Relaxed structures: amorphous Ge32Se58S10

A learned potential made each cell by melting and quenching, and DFT then relaxed it at 0 K.

A cell of the glass, with its volume free (32 Ge, 10 S and 58 Se atoms), relaxed in r2SCAN+rVV10:
100
Lattice="14.4928 0 0 0 14.4928 0 0 0 14.4928" pbc="T T T"
Se 5.108 8.656 0.06
Se 0.954 9.511 0.199
Se 12.757 6.143 0.271
Se 7.069 12.011 0.304
Ge 12.413 10.781 0.416
Se 1.427 2.544 0.69
Ge 5.733 13.935 0.725
S 8.762 8.567 1.029
Se 2.498 6.287 1.237
S 10.559 11.751 1.278
Ge 5.616 10.498 1.445
Ge 12.142 0.245 1.616
Se 3.366 11.298 1.566
Se 9.785 0.642 1.703
S 9.638 4.455 1.707
Se 13.644 9.213 1.741
Se 12.833 2.499 2.047
Se 6.211 5.965 2.061
Ge 1.851 4.287 2.271
Ge 10.553 2.667 2.655
Ge 7.482 7.867 2.751
Se 1.714 14.436 3.031
Se 5.591 14.129 3.088
Ge 7.999 4.878 3.17
Ge 3.551 12.947 3.252
Se 0.005 5.27 3.389
Se 12.992 13.384 3.446
Ge 11.133 11.936 3.451
Se 6.326 9.747 3.602
Se 3.555 3.494 3.744
Se 11.382 9.56 3.789
Se 7.162 2.788 3.973
Se 8.691 6.77 4.487
Ge 2.484 1.556 4.587
Se 9.246 12.83 4.579
Se 10.852 2.688 5.023
Se 3.234 11.606 5.154
Se 0.238 8.601 5.343
Ge 0.487 4.431 5.543
Se 0.458 2.097 5.722
Ge 8.64 2.512 5.821
S 4.136 0.72 5.854
Ge 12.537 9.369 5.87
Se 2.355 5.635 6.509
S 12.738 11.437 6.644
Ge 3.186 13.375 6.715
Ge 9.838 13.733 6.71
Se 13.288 5.335 6.938
S 8.142 0.693 7.024
Se 7.816 4.369 7.018
Se 11.95 0.253 7.138
Ge 0.457 7.04 7.107
Se 10.995 8.146 7.224
Se 0.959 13.657 7.395
Se 4.678 12.385 8.233
Se 9.366 12.08 8.347
Se 5.18 8.751 8.382
S 2.895 2.2 8.543
Ge 11.585 11.305 8.568
Se 1.481 10.062 8.919
Se 4.968 4.698 9.043
Se 11.14 3.704 9.136
Ge 8.896 4.49 9.096
Ge 1.382 0.732 9.178
Ge 2.504 4.433 9.154
Se 0.417 8.014 9.261
Se 11.416 9.097 9.329
S 8.902 6.692 9.432
Ge 12.211 14.472 9.512
Ge 5.202 6.875 9.869
Se 13.836 1.639 10.049
Ge 3.581 9.511 9.982
Se 12.959 12.331 10.182
Ge 4.061 13.113 10.406
Se 10.195 0.245 10.723
Se 5.787 0.17 10.834
Se 8.008 3.276 10.939
S 2.011 13.874 10.868
Ge 10.299 2.573 11.045
Ge 7.359 7.04 11.017
Se 12.052 6.358 11.234
Se 3.433 7.537 11.308
Se 4.22 11.099 11.645
Se 0.551 4.532 11.845
Se 7.801 9.234 11.827
S 3.581 2.687 11.912
Se 0.531 8.375 12.631
Ge 4.823 1.072 12.803
Ge 12.846 4.767 12.831
Ge 12.768 7.77 13.006
Se 11.487 2.839 13.094
Se 7.474 5.869 13.092
Se 11.314 9.617 13.125
Ge 2.236 3.76 13.343
Ge 7.335 8.108 13.863
Se 12.815 14.165 13.907
Se 3.657 13.922 14.037
Se 3.846 5.31 14.081
Se 14.17 12.263 14.243
Se 6.637 1.458 14.313

A cell of the glass, with its volume free (32 Ge, 10 S and 58 Se atoms), relaxed in r2SCAN+rVV10:
100
Lattice="14.346 0 0 0 14.346 0 0 0 14.346" pbc="T T T"
Se 2.626 8.588 0.051
Se 8.716 8.567 0.461
Se 6.094 13.319 0.519
Se 12.803 4.324 0.592
Se 5.013 5.425 0.825
Se 11.176 0.75 0.957
S 1.059 0.304 1.054
Ge 10.895 3.079 1.237
Se 8.151 12.455 1.259
Ge 4.306 3.246 1.499
Se 13.892 8.631 1.599
Ge 0.465 12.574 1.666
Se 5.324 10.04 1.871
Se 2.099 3.622 2.339
Ge 7.392 9.018 2.367
Se 7.635 1.296 2.638
Se 2.329 11.44 2.681
Ge 1.238 1.483 2.943
Ge 1.338 9.314 2.981
Ge 12.125 0.349 3.085
Se 12.948 12.48 3.166
Se 4.333 14.197 3.227
Ge 5.455 1.987 3.304
S 10.405 3.759 3.31
S 2.762 7.625 3.489
Se 6.625 7.155 3.651
Se 11.261 7.725 3.707
Ge 4.737 8.663 3.739
Se 8.484 10.551 3.885
Se 13.536 2.027 3.988
S 14.095 5.852 3.996
Ge 9.271 2.039 4.19
Se 2.466 0.293 4.567
S 10.522 0.229 4.653
Ge 13.269 7.645 5.046
Ge 10.008 9.205 4.988
Se 0.051 9.759 4.994
Se 4.993 2.974 5.395
Se 0.844 4.696 5.55
Se 4.789 9.984 5.672
Se 8.588 2.979 6.227
Se 6.881 13.704 6.272
Se 11.15 10.555 6.545
Ge 6.61 1.697 6.62
S 2.505 11.75 6.913
Ge 2.001 9.458 7.007
Se 9.751 7.556 7.103
Se 13.537 13.466 7.127
Se 11.645 3.972 7.151
S 13.246 7.343 7.226
Ge 6.102 8.449 7.184
Ge 13.713 5.153 7.364
Se 1.907 2.163 7.497
Se 7.412 10.561 7.831
Se 8.38 6.018 8.241
Ge 9.535 9.709 8.154
Se 10.164 0.127 8.321
Se 4.465 4.899 8.349
Ge 0.864 12.242 8.287
Ge 6.729 13.714 8.671
Se 0.086 10.049 8.781
Se 6.142 1.687 8.936
Ge 10.398 4.857 8.993
Ge 2.456 3.878 9.057
Se 4.52 8.726 9.139
Ge 12.357 14.157 9.089
Se 0.518 5.24 9.422
Ge 0.989 1.33 9.557
Se 5.041 12.332 9.635
S 13.161 1.793 9.764
Ge 8.85 13.443 10.001
Ge 4.668 6.579 10.074
Se 11.766 6.365 10.225
Se 1.53 13.487 10.197
Se 10.465 9.494 10.273
Se 9.558 3.174 10.44
Ge 1.382 8.616 10.531
Se 12.567 12.679 10.905
Ge 10.384 11.742 11.027
Se 2.306 2.602 11.057
Se 6.615 6.218 11.449
Se 2.477 10.659 11.402
Se 4.667 13.848 11.391
Se 3.043 6.096 11.749
Se 8.487 0.358 12.042
Se 10.408 6.488 12.125
Se 13.759 8.494 12.124
Se 7.124 10.985 12.059
Ge 10.504 4.134 12.415
Se 5.63 2.858 12.501
Ge 6.653 13.288 12.571
Se 12.725 3.367 12.789
Ge 4.991 5.12 12.802
Se 4.031 9.829 12.93
S 10.645 11.338 13.24
Se 0.173 11.825 13.805
Se 4.052 1.844 13.915
Ge 0.494 9.471 13.917
Ge 8.596 10.798 13.91
S 9.215 3.594 14.161

A cell of the glass, with its volume free (32 Ge, 10 S and 58 Se atoms), relaxed in r2SCAN+rVV10:
100
Lattice="14.5096 0 0 0 14.5096 0 0 0 14.5096" pbc="T T T"
Se 11.021 5.404 0.021
Se 10.247 11.79 0.03
Se 6.59 12.144 0.139
Ge 4.285 11.509 0.177
Se 13.89 11.578 0.205
Ge 2.764 5.617 0.258
Se 7.575 8.031 0.859
Se 2.859 13.189 1.106
Se 1.793 2.409 1.27
Se 3.739 3.714 1.308
Se 7.449 4.038 1.28
Ge 5.235 7.94 1.282
Ge 7.108 1.651 1.407
Ge 12.06 12.482 1.393
S 11.665 8.465 1.487
Se 1.46 7.186 1.552
Ge 10.239 10.167 1.767
Se 12.603 0.227 1.885
Ge 0.875 12.159 1.928
Se 4.284 9.978 1.993
Se 8.973 0.375 2.121
Se 5.116 0.649 2.235
Se 8.07 9.646 2.536
Se 10.944 3.445 2.817
Se 14.476 14.063 3.133
Ge 8.761 4.235 3.233
Se 5.006 6.619 3.253
Se 11.361 11.429 3.445
Ge 2.645 6.706 3.563
Se 1.068 10.5 3.566
Se 13.095 6.453 3.776
Se 9.015 6.511 3.854
Se 1.941 4.5 4.067
Ge 8.65 0.907 4.442
Ge 5.188 0.092 4.551
Se 13.792 2.666 4.895
Se 7.62 2.986 4.896
Ge 11.474 2.898 5.04
Ge 11.087 6.358 5.04
Ge 14.386 4.954 5.103
Ge 13.988 11.579 5.187
S 2.145 8.072 5.276
Se 3.746 12.907 5.408
S 4.147 1.822 5.527
Se 7.234 13.856 5.483
Se 10.683 0.76 5.654
Se 10.787 8.54 6.063
Se 11.014 4.611 6.648
Se 3.867 4.911 6.606
Se 13.04 9.382 6.639
Se 0.669 0.329 6.689
Ge 3.031 0.285 6.713
Ge 2.247 6.614 6.996
S 0.921 11.064 7.119
S 5.701 7.983 7.332
Se 0.101 5.655 7.36
Se 12.368 13.031 7.805
Se 7.465 4.836 8.025
Ge 5.375 5.875 8.131
Ge 0.23 12.952 8.065
Ge 12.077 10.794 8.45
Ge 9.698 7.99 8.456
Se 9.804 10.463 8.807
Se 3.748 0.949 8.867
Se 2.41 7.845 9.046
Ge 4.601 8.866 9.037
Se 4.192 11.185 8.963
S 11.771 7.262 9.301
Se 8.582 1.963 9.626
Se 0.343 2.638 9.718
Ge 1.825 0.857 10.264
Ge 7.582 4.008 10.256
Se 4.328 5.647 10.313
Se 0.9 13.184 10.335
Se 13.272 10.502 10.461
S 11.837 0.517 10.608
S 11.978 4.231 10.802
Se 5.371 3.628 11.004
Se 5.911 8.264 10.977
Ge 12.129 8.534 11.055
Ge 5.065 11.506 11.15
Ge 13.048 2.309 11.219
Se 7.101 10.319 11.16
S 5.348 13.705 11.293
Ge 9.819 1.047 11.425
Se 8.674 5.616 11.608
Se 8.996 13.412 12.011
Se 2.827 1.194 12.384
Se 10.141 8.786 12.392
Ge 10.5 4.379 12.468
Se 13.555 7.628 12.717
Se 3.425 10.657 12.653
S 1.635 4.886 12.972
Ge 6.822 13.795 12.968
Se 10 2.272 13.418
Se 13.606 2.022 13.487
Ge 1.352 2.702 13.476
Se 6.401 1.509 13.64
Se 4.533 6.879 13.808
Ge 11.519 7.628 13.925

A cell of the glass, with its volume free (32 Ge, 10 S and 58 Se atoms), relaxed in r2SCAN+rVV10:
100
Lattice="14.5132 0 0 0 14.5132 0 0 0 14.5132" pbc="T T T"
Se 0.189 0.076 0.22
Se 12.346 3.279 0.228
Se 5.106 2.263 0.373
Ge 0.056 2.425 0.52
Se 3.242 10.957 0.704
Ge 9.755 9.462 0.903
Ge 3.03 8.665 1.275
Se 2.107 14.277 1.508
Se 8.87 2.614 1.603
Ge 0.745 6.019 1.636
S 7.827 9.903 1.943
Ge 6.559 3.217 1.99
Se 6.369 5.584 1.953
S 9.801 13.011 2.139
S 11.595 9.531 2.211
Se 1.226 2.952 2.531
S 4.662 8.171 2.647
S 13.936 11.885 2.574
Se 1.12 8.311 2.657
Se 13.018 5.864 2.796
Se 9.744 4.33 2.915
Ge 7.319 0.326 3.025
Se 3.358 11.385 3.02
Ge 1.377 12.696 3.17
Ge 8.417 11.629 3.262
Ge 13.962 3.977 3.787
Se 5.674 2.097 3.882
Se 3.571 5.114 3.954
Se 12.671 2.011 4.132
Se 6.568 12.731 4.146
Se 9.811 7.196 4.182
Ge 10.913 9.282 4.335
Ge 3.145 7.553 4.361
Ge 13.255 12.33 4.755
Ge 8.886 3.798 5.084
Se 9.628 11.033 5.222
S 6.503 8.544 5.293
Se 8.296 1.454 5.351
Se 13.122 9.302 5.365
S 7.116 5.11 5.546
Se 0.993 13.104 5.456
S 2.326 1.94 5.775
Ge 2.462 4.187 5.811
Se 0.221 4.97 5.819
Ge 8.102 7.106 5.829
Ge 11.754 2.375 6.246
Se 10.309 0.48 6.408
Se 3.651 10.216 6.571
Se 10.51 4.311 6.708
Se 5.002 14.148 6.801
Ge 5.744 9.309 7.243
Ge 3.611 1.425 7.533
Ge 12.835 9.14 7.749
Se 5.117 3.248 7.808
Ge 4.55 12.049 7.824
Se 13.436 2.751 7.938
Se 9.256 7.488 7.866
Se 3.342 4.769 7.955
Se 12.79 6.771 8.085
Se 6.788 11.265 8.052
Se 12.619 13.783 8.073
Se 0.361 9.977 8.574
Se 10.923 10.355 8.557
S 5.582 7.706 8.817
Ge 12.271 1.282 9.341
Se 2.402 1.134 9.545
Ge 7.666 7.738 9.637
Ge 11.812 12.259 9.686
Se 3.257 11.944 9.778
Se 10.01 1.883 9.922
Se 6.278 14.281 10.269
Ge 13.281 6.688 10.395
Ge 3.905 14.088 10.526
Se 1.122 6.407 10.743
S 9.943 12.872 10.755
Ge 14.158 10.034 10.857
Se 8.344 9.602 10.967
Se 7.999 5.886 11.1
Se 12.128 4.84 11.312
Se 12.387 8.591 11.444
Se 13.465 12.177 11.394
Ge 10.644 0.327 11.606
Se 12.971 0.864 11.564
Se 1.428 9.876 12.389
Se 6.789 9.13 12.652
Ge 6.063 14.456 12.658
Ge 1.224 7.573 12.812
Se 3.701 14.129 12.88
Se 6.499 2.239 13.002
Se 1.053 3.619 13.179
Ge 13.478 4.713 13.248
Ge 7.815 7.059 13.195
Se 10.23 10.938 13.612
Se 10.049 0.456 13.871
Se 3.193 7.064 13.983
Se 6.217 5.562 14.123
Se 13.789 6.988 14.176
Se 6.779 12.754 14.193
Se 9.812 7.255 14.504
Ge 9.143 12.859 14.501

A cell of the glass, with its volume free (32 Ge, 10 S and 58 Se atoms), relaxed in r2SCAN+rVV10:
100
Lattice="14.3714 0 0 0 14.3714 0 0 0 14.3714" pbc="T T T"
Se 8.528 0.351 0.024
Ge 3.986 7.853 0.159
Se 1.619 7.821 0.268
Se 11.253 3.216 0.546
Ge 11.569 9.605 0.479
Se 4.487 5.753 1.073
Se 12.214 14.223 1.149
Se 10.011 5.052 1.432
Ge 3.483 11.072 1.577
Se 1.511 0.109 1.715
Se 4.943 9.216 1.852
Se 5.105 12.786 1.876
Ge 11.039 1.6 2.285
Se 13.086 7.461 2.304
Se 0.613 4.551 2.485
Ge 3.696 0.127 2.698
Se 5.149 2.039 2.756
S 12.352 11.18 2.822
Se 8.989 0.721 3.127
Se 1.653 10.809 3.099
Ge 12.15 9.116 3.645
Ge 1.281 13.081 3.648
Se 9.866 8.563 3.676
Ge 0.118 6.379 3.875
Se 12.211 2.75 4.007
Se 2.159 3.658 4.015
Se 2.148 7.584 4.105
Se 5.578 6.048 4.517
Ge 3.251 5.648 4.831
S 3.044 13.934 4.76
S 7.162 10.024 4.948
Se 8.559 4.04 5
Ge 12.447 11.702 4.988
Se 4.796 2.3 5.117
Se 13.935 13.526 5.234
Ge 9.143 1.717 5.26
Se 6.435 13.679 5.428
Ge 9.331 10.003 5.469
Ge 6.293 4.077 5.604
Se 13.061 9.528 5.804
Se 10.253 12.198 5.79
Se 11.408 1.664 5.934
Se 13.402 5.909 5.955
Ge 6.339 11.496 6.4
S 4.25 10.7 6.506
Se 7.833 0.547 6.874
Se 0.616 2.498 7.077
Se 2.996 5.54 7.17
Ge 0.745 4.868 7.254
S 9.721 8.672 7.269
S 5.923 3.875 7.831
Se 1.021 10.725 7.899
Se 5.934 7.741 8.029
Ge 3.148 11.687 8.2
Se 3.057 14.039 8.241
Se 9.181 5.394 8.277
Ge 7.875 9.022 8.432
Se 7.468 11.367 8.476
Se 12.822 14.339 8.55
Ge 6.877 5.663 8.74
Se 5.297 14.366 8.941
Ge 13.876 2.015 9.123
S 0.697 5.629 9.373
Se 11.979 3.389 9.471
S 11.978 7.114 9.713
Se 12.191 10.96 9.98
Ge 0.199 10.805 10.146
Ge 13.099 5.273 10.325
Ge 9.947 6.407 10.258
Se 3.861 11.06 10.391
Ge 12.717 13.179 10.632
Se 7.646 1.433 10.713
Se 8.659 8.51 10.769
Ge 5.326 12.841 10.812
Se 0.963 1.754 10.984
Se 6.46 5.206 11.03
Se 1.044 8.903 11.243
Se 0.625 12.856 11.273
Ge 5.276 2.09 11.395
Se 3.11 5.086 11.645
Se 7.38 11.977 11.681
Se 11.12 0.069 11.828
Se 9.866 4.778 11.973
Ge 6.85 7.299 12.103
Ge 1.193 3.792 12.204
Se 4.837 8.502 12.335
Ge 7.404 14.227 12.417
Se 13.652 5.135 12.626
S 5.078 14.283 12.627
Se 11.45 7.867 13.072
Ge 1.017 9.791 13.464
Se 5.943 3.008 13.673
Ge 3.94 4.218 13.713
Se 2.815 11.365 13.695
Ge 9.869 6.307 13.788
Se 13.396 10.946 13.861
Se 9.847 11.232 13.991
Ge 10.55 13.452 13.956
S 7.805 7.239 14.085
Se 2.041 2.855 14.215

A cell of the glass, with its volume free (32 Ge, 10 S and 58 Se atoms), relaxed in r2SCAN+rVV10:
100
Lattice="14.3933 0 0 0 14.3933 0 0 0 14.3933" pbc="T T T"
Se 13.435 1.476 0.423
Se 3.969 9.753 0.539
Ge 3.068 1.113 0.558
Ge 0.566 7.143 0.6
Se 5.405 0.64 0.695
Se 13.63 5.241 1.083
Se 11.188 8.299 1.529
Se 2.652 3.205 1.622
Ge 5.982 10.491 1.555
Se 2.237 13.638 1.758
Se 10.029 4.811 2.047
Se 10.001 0.855 2.123
Se 0.982 8.699 2.387
Ge 11.963 6.24 2.471
Ge 4.462 13.88 2.547
Se 6.755 8.564 2.697
Ge 10.841 2.873 3.001
Se 3.203 8.263 3.126
Se 9.688 11.192 3.366
Se 5.522 11.958 3.382
Se 13.156 2.959 3.576
Ge 3.409 2.847 3.862
Se 4.903 4.717 4.043
Se 12.282 13.653 4.097
Ge 8.325 9.414 4.277
Se 4.451 0.846 4.541
Se 7.544 14.263 4.498
Se 12.609 6.408 4.676
Se 14.23 10.472 4.937
S 9.347 7.654 5.021
Ge 11.532 8.669 4.961
Ge 12.448 1.351 5.166
Ge 8.711 12.3 5.2
Se 1.552 3.19 5.309
S 1.426 13.668 5.303
Se 10.345 2.577 5.518
Ge 3.18 8.449 5.553
Ge 13.824 12.685 5.622
Se 3.287 10.826 5.897
S 7.459 10.638 5.985
Ge 8.759 0.83 6.257
Ge 5.26 5.4 6.308
Se 5.308 7.771 6.31
Se 1.461 7.033 6.371
Ge 1.323 1.13 6.503
S 7.428 5.099 6.863
Se 9.947 13.334 6.98
Ge 13.64 10.078 7.231
Se 13.445 1.334 7.296
S 12.103 8.554 7.318
Se 12.981 12.295 7.788
S 7.644 1.911 7.859
Se 4.017 4.321 7.997
Ge 2.577 11.109 8.141
Se 0.392 4.299 8.202
S 6.278 13.055 8.168
Se 2.864 0.775 8.314
Ge 2.186 5.829 8.305
S 0.91 9.734 8.748
Ge 7.589 5.769 9.013
Se 9.548 7.086 8.99
Se 1.839 13.223 9.08
Ge 7.492 0.179 9.284
Se 4.331 10.091 9.408
Se 5.778 7.043 9.849
Se 11.504 3.781 9.946
Ge 5.822 11.827 9.951
Ge 13.584 4.884 10.126
S 12.909 7.002 10.196
Se 2.165 7.087 10.347
Se 9.495 13.952 10.256
Ge 10.934 6.016 10.578
Se 7.712 10.547 10.609
Se 7.644 4.073 10.712
Se 12.036 10.637 11.018
Se 6.099 0.948 11.104
Se 13.218 0.069 11.155
Ge 5.832 5.404 11.549
Se 4.012 3.885 11.749
Se 5.098 13.228 11.731
Ge 2.188 5.4 12.036
Se 0.197 4.137 12.141
Se 10.477 9.645 12.44
Ge 12.592 12.509 12.376
Ge 8.54 0.055 12.529
Se 4.365 9.976 12.587
Se 2.262 1.178 12.733
Ge 6.744 9.852 12.651
Se 9.939 2.155 12.903
Se 10.69 5.877 12.956
Ge 0.135 0.205 13.135
S 7.725 7.85 13.094
Se 13.994 8.435 13.251
Ge 11.704 7.93 13.623
Se 6.159 6.44 13.677
Se 0.163 12.282 13.703
Se 10.733 12.947 13.852
Se 2.667 6.492 14.1
Ge 11.164 0.884 14.392
Se 7.475 11.364 14.362
